Relaxed structures: R-3c Cr2O3(0001) on P63/mmc MoS2(0001)

3 cells of Cr2O3(0001) on 7 of MoS2(0001), with [1-100] along [5-4-10]; the film is strained by −1.9% and −1.9% in the plane and +1.4% along its normal. The learned potential PET-MAD placed the film on the substrate, for up to three pairs of terminations. DFT then relaxed up to 6 Å on each side of the interface, with the rest of the substrate held and the rest of the film rigid, and the same atoms of each slab alone.

The interface (48 Cr, 28 Mo, 72 O and 56 S atoms), relaxed in r2SCAN+rVV10:
204
Lattice="-1.5874 8.2483 0 -6.3495 -5.4989 0 0 0 56" pbc="T T F"
S -6.351 -1.832 7.564
S -3.176 -1.832 7.564
S -4.763 0.918 7.564
S -1.589 0.918 7.564
S -6.351 3.667 7.564
S -3.176 3.667 7.564
S -1.589 6.417 7.564
Mo -6.352 -3.666 9.12
Mo -4.764 -0.916 9.12
Mo -1.59 -0.916 9.12
Mo -6.352 1.833 9.12
Mo -3.177 1.833 9.12
Mo -4.764 4.583 9.12
Mo -1.59 4.583 9.12
S -6.352 -1.831 10.675
S -3.177 -1.831 10.675
S -4.764 0.918 10.675
S -1.589 0.918 10.675
S -6.352 3.668 10.675
S -3.177 3.668 10.675
S -1.589 6.417 10.675
S -6.349 -3.666 13.725
S -4.762 -0.916 13.725
S -1.587 -0.916 13.725
S -6.349 1.833 13.725
S -3.175 1.833 13.725
S -4.762 4.582 13.725
S -1.587 4.582 13.725
Mo -6.349 -1.833 15.281
Mo -3.175 -1.833 15.281
Mo -4.762 0.916 15.281
Mo -1.587 0.916 15.281
Mo -6.349 3.666 15.281
Mo -3.175 3.666 15.281
Mo -1.587 6.415 15.281
S -6.349 -3.666 16.837
S -4.762 -0.916 16.837
S -1.587 -0.916 16.837
S -6.349 1.833 16.837
S -3.175 1.833 16.837
S -4.762 4.582 16.837
S -1.587 4.582 16.837
S -6.349 -1.833 19.927
S -3.175 -1.833 19.927
S -4.762 0.916 19.927
S -1.587 0.916 19.927
S -6.349 3.666 19.927
S -3.175 3.666 19.927
S -1.587 6.415 19.927
Mo -6.349 -3.666 21.482
Mo -4.762 -0.916 21.482
Mo -1.587 -0.916 21.482
Mo -6.349 1.833 21.482
Mo -3.175 1.833 21.482
Mo -4.762 4.582 21.482
Mo -1.587 4.582 21.482
S -6.349 -1.833 23.038
S -3.175 -1.833 23.038
S -4.762 0.916 23.038
S -1.587 0.916 23.038
S -6.349 3.666 23.038
S -3.175 3.666 23.038
S -1.587 6.415 23.038
S -6.347 -3.688 26.079
S -4.747 -0.935 26.084
S -1.583 -0.927 26.085
S -6.336 1.818 26.077
S -3.171 1.809 26.085
S -4.758 4.571 26.078
S -1.579 4.566 26.065
Mo -6.346 -1.853 27.623
Mo -3.162 -1.859 27.641
Mo -4.763 0.899 27.641
Mo -1.577 0.905 27.645
Mo -6.343 3.649 27.636
Mo -3.168 3.652 27.622
Mo -1.574 6.397 27.622
S -6.33 -3.665 29.2
S -4.761 -0.958 29.196
S -1.549 -0.931 29.197
S -6.364 1.821 29.2
S -3.189 1.836 29.198
S -4.746 4.54 29.204
S -1.58 4.566 29.183
Cr -5.317 -1.687 31.587
Cr -3.703 2.865 31.564
Cr -2.156 7.438 31.588
O -6.391 -4.721 32.21
O -4.202 -2.943 32.196
O -6.943 -2.078 32.208
O -2.2 -1.159 32.214
O -4.804 -0.094 32.204
O -7.358 0.717 32.199
O -2.586 1.634 32.22
O -5.342 2.526 32.198
O -3.221 4.463 32.203
Cr -3.197 0.125 33.233
Cr -6.368 3.787 33.219
Cr -1.609 4.702 33.227
Cr -5.84 1.048 33.417
Cr -1.073 1.95 33.425
Cr -4.263 5.615 33.418
O -5.791 -3.324 34.494
O -3.679 -1.325 34.494
O -6.465 -0.483 34.491
O -1.705 0.427 34.498
O -4.209 1.261 34.497
O -6.851 2.344 34.493
O -2.085 3.256 34.495
O -4.879 4.092 34.494
O -2.624 5.84 34.491
Cr -5.314 -1.711 35.468
Cr -3.724 2.871 35.468
Cr -2.137 7.451 35.468
Cr -3.197 0.12 35.815
Cr -6.37 3.787 35.812
Cr -1.608 4.704 35.812
O -6.406 -4.876 36.794
O -4.33 -2.849 36.794
O -6.787 -1.994 36.794
O -2.025 -1.077 36.794
O -4.819 -0.294 36.794
O -7.505 0.817 36.794
O -2.743 1.733 36.794
O -5.199 2.589 36.794
O -3.232 4.288 36.794
Cr -5.841 1.037 37.769
Cr -1.079 1.954 37.769
Cr -4.253 5.619 37.769
Cr -5.312 -1.713 38.12
Cr -3.724 2.869 38.12
Cr -2.137 7.452 38.12
O -5.954 -3.264 39.095
O -3.648 -1.492 39.094
O -6.334 -0.381 39.095
O -1.572 0.535 39.095
O -4.366 1.319 39.095
O -6.823 2.174 39.094
O -2.061 3.09 39.094
O -4.746 4.201 39.095
O -2.779 5.901 39.095
Cr -3.196 0.121 40.073
Cr -6.37 3.787 40.073
Cr -1.608 4.703 40.073
Cr -5.841 1.037 40.42
Cr -1.079 1.954 40.42
Cr -4.254 5.619 40.42
O -6.258 -4.743 41.398
O -4.29 -3.043 41.398
O -6.976 -1.933 41.398
O -2.214 -1.016 41.398
O -4.67 -0.161 41.398
O -7.465 0.623 41.398
O -2.702 1.539 41.398
O -5.389 2.65 41.398
O -3.083 4.422 41.398
Cr -5.312 -1.712 42.373
Cr -3.724 2.87 42.373
Cr -2.137 7.452 42.373
Cr -3.195 0.12 42.724
Cr -6.37 3.786 42.724
Cr -1.608 4.702 42.724
O -5.805 -3.131 43.699
O -3.837 -1.431 43.699
O -6.294 -0.575 43.698
O -1.532 0.341 43.698
O -4.217 1.452 43.699
O -7.012 2.235 43.699
O -2.25 3.152 43.699
O -4.706 4.007 43.698
O -2.63 6.034 43.699
Cr -5.841 1.038 44.573
Cr -1.079 1.954 44.573
Cr -4.254 5.62 44.573
Cr -5.312 -1.712 45.121
Cr -3.725 2.87 45.121
Cr -2.137 7.452 45.121
O -6.437 -4.676 45.998
O -4.14 -2.923 45.997
O -6.944 -2.123 45.998
O -2.182 -1.206 45.998
O -4.85 -0.094 45.998
O -7.314 0.743 45.997
O -2.552 1.66 45.997
O -5.357 2.459 45.998
O -3.262 4.489 45.998
Cr -3.195 0.12 47.017
Cr -6.37 3.786 47.017
Cr -1.607 4.702 47.017
Cr -5.841 1.035 47.346
Cr -1.079 1.952 47.346
Cr -4.253 5.618 47.346
O -5.824 -3.381 48.294
O -3.61 -1.324 48.296
O -6.5 -0.436 48.296
O -1.738 0.481 48.296
O -4.237 1.202 48.294
O -6.785 2.342 48.296
O -2.023 3.258 48.296
O -4.913 4.147 48.296
O -2.65 5.784 48.294
Cr -5.311 -1.713 48.495
Cr -3.723 2.87 48.495
Cr -2.136 7.452 48.495

The strained slab of R-3c Cr2O3(0001) alone (48 Cr and 72 O atoms), relaxed in r2SCAN+rVV10:
120
Lattice="-1.5874 8.2483 0 -6.3495 -5.4989 0 0 0 30.24" pbc="T T F"
Cr -5.302 -1.725 6.557
Cr -3.715 2.857 6.557
Cr -2.127 7.439 6.558
O -6.374 -4.678 7.051
O -4.149 -2.986 7.051
O -6.971 -2.094 7.051
O -2.209 -1.177 7.051
O -4.787 -0.096 7.051
O -7.324 0.68 7.051
O -2.561 1.596 7.051
O -5.384 2.489 7.051
O -3.2 4.487 7.051
Cr -3.186 0.108 8.094
Cr -6.361 3.774 8.094
Cr -1.598 4.69 8.094
Cr -5.831 1.024 8.291
Cr -1.069 1.941 8.291
Cr -4.244 5.607 8.291
O -5.781 -3.329 9.361
O -3.674 -1.338 9.36
O -6.452 -0.509 9.361
O -1.689 0.408 9.361
O -4.194 1.253 9.361
O -6.849 2.328 9.36
O -2.087 3.244 9.36
O -4.864 4.074 9.361
O -2.606 5.836 9.361
Cr -5.302 -1.725 10.346
Cr -3.715 2.857 10.346
Cr -2.128 7.439 10.346
Cr -3.186 0.108 10.683
Cr -6.361 3.774 10.683
Cr -1.598 4.69 10.683
O -6.396 -4.889 11.668
O -4.321 -2.862 11.668
O -6.777 -2.007 11.668
O -2.015 -1.09 11.668
O -4.809 -0.307 11.668
O -7.495 0.804 11.668
O -2.733 1.72 11.668
O -5.19 2.576 11.668
O -3.222 4.275 11.668
Cr -5.831 1.024 12.643
Cr -1.069 1.94 12.643
Cr -4.244 5.606 12.643
Cr -5.302 -1.726 12.994
Cr -3.714 2.856 12.994
Cr -2.127 7.439 12.994
O -5.944 -3.277 13.969
O -3.638 -1.505 13.968
O -6.324 -0.394 13.969
O -1.562 0.522 13.969
O -4.356 1.306 13.969
O -6.813 2.161 13.968
O -2.051 3.077 13.968
O -4.737 4.188 13.969
O -2.769 5.888 13.969
Cr -3.186 0.108 14.947
Cr -6.361 3.774 14.947
Cr -1.598 4.69 14.947
Cr -5.832 1.024 15.294
Cr -1.069 1.94 15.294
Cr -4.244 5.606 15.294
O -6.248 -4.756 16.273
O -4.28 -3.056 16.272
O -6.966 -1.946 16.272
O -2.204 -1.029 16.272
O -4.661 -0.174 16.273
O -7.455 0.61 16.272
O -2.692 1.526 16.272
O -5.379 2.637 16.272
O -3.073 4.409 16.273
Cr -5.302 -1.726 17.247
Cr -3.715 2.857 17.247
Cr -2.127 7.439 17.247
Cr -3.185 0.107 17.598
Cr -6.36 3.773 17.598
Cr -1.598 4.689 17.598
O -5.795 -3.144 18.573
O -3.827 -1.444 18.573
O -6.284 -0.589 18.573
O -1.522 0.328 18.573
O -4.207 1.438 18.573
O -7.002 2.222 18.573
O -2.24 3.139 18.573
O -4.697 3.994 18.573
O -2.62 6.021 18.573
Cr -5.831 1.024 19.447
Cr -1.069 1.941 19.447
Cr -4.244 5.607 19.447
Cr -5.302 -1.726 19.995
Cr -3.715 2.857 19.995
Cr -2.128 7.439 19.995
O -6.427 -4.689 20.872
O -4.13 -2.936 20.871
O -6.934 -2.136 20.872
O -2.172 -1.22 20.872
O -4.84 -0.107 20.872
O -7.305 0.73 20.871
O -2.543 1.647 20.871
O -5.347 2.446 20.872
O -3.252 4.476 20.872
Cr -3.185 0.107 21.891
Cr -6.36 3.773 21.891
Cr -1.598 4.689 21.891
Cr -5.831 1.022 22.221
Cr -1.069 1.939 22.221
Cr -4.244 5.604 22.221
O -5.814 -3.394 23.168
O -3.6 -1.337 23.171
O -6.49 -0.449 23.17
O -1.728 0.468 23.17
O -4.227 1.189 23.168
O -6.775 2.329 23.171
O -2.013 3.245 23.171
O -4.903 4.134 23.17
O -2.64 5.771 23.168
Cr -5.301 -1.726 23.369
Cr -3.713 2.857 23.369
Cr -2.126 7.439 23.369
